Computed properties of Cu2Sc4AsPSe4 (C222)

This crystal was built from CuAl2AsSe2 (I-4m2; itself a constructed crystal) by replacing 50% of the As by P in an ordered pattern, then replacing Al by Sc.

The geometry is from r2SCAN (VASP, 500 eV cutoff) under symmetry constraints. Single-point runs followed with the hybrid HSE06 (VASP). Values from PBEsol (Quantum ESPRESSO) follow a separate relaxation.

Computing times, on virtual CPUs of a shared Intel Xeon server
Method | k-points | One run
r2SCAN (VASP) | 5×5×5 | not given
PBEsol (Quantum ESPRESSO) | 5×5×5 | 6 min on 8 CPUs
HSE06 (VASP) | 3×3×3 | not given
One run is the wall time to compute the 12-atom cell from scratch, at fixed geometry with those k-points, plus any analysis of its bands, orbitals and charges, which differs between methods. Semilocal runs correct the energies, forces and stresses of HSE06 (VASP) for a coarse k-mesh, and a single run's time leaves them out.

The formation energy's elemental references include orthorhombic P. The HSE06 k-mesh is coarse, which can put its gap about 0.1 eV off.

Band gap (eV): r2SCAN gives 0.71, HSE06 gives 1.45, PBEsol gives 0.48
Formation energy (eV/atom): r2SCAN gives −1.146, PBEsol gives −0.917
Volume per atom (Å³): r2SCAN gives 25.20, PBEsol gives 24.41
Harmonic-mean hole mass (m_e): r2SCAN gives 1.05, PBEsol gives 0.89

In r2SCAN the gap is direct; the valence edge is mainly Cu d and Se p; the conduction edge is mainly Sc d.

At 0 K, the machine-learned potential PET-OMAD-S finds no imaginary vibration in a supercell of 48 atoms.

{"space_group": "C222 (No. 21)", "abc_angstrom": [5.922, 17.239, 5.925], "angles": [90, 90, 90], "sites": [["Sc", "8l", 0.245, 0.0888, 0.245], ["Cu", "4k", 0.25, 0.25, 0.7499], ["P", "2a", 0, 0, 0], ["As", "2c", 0, 0.5, 0.5], ["Se", "4g", 0, 0.3237, 0], ["Se", "4h", 0, 0.1763, 0.5]]}

Sc has 1 As at 2.63, 1 P at 2.56 and 2 Se at 2.58 Å; Cu has 4 Se at 2.45 Å.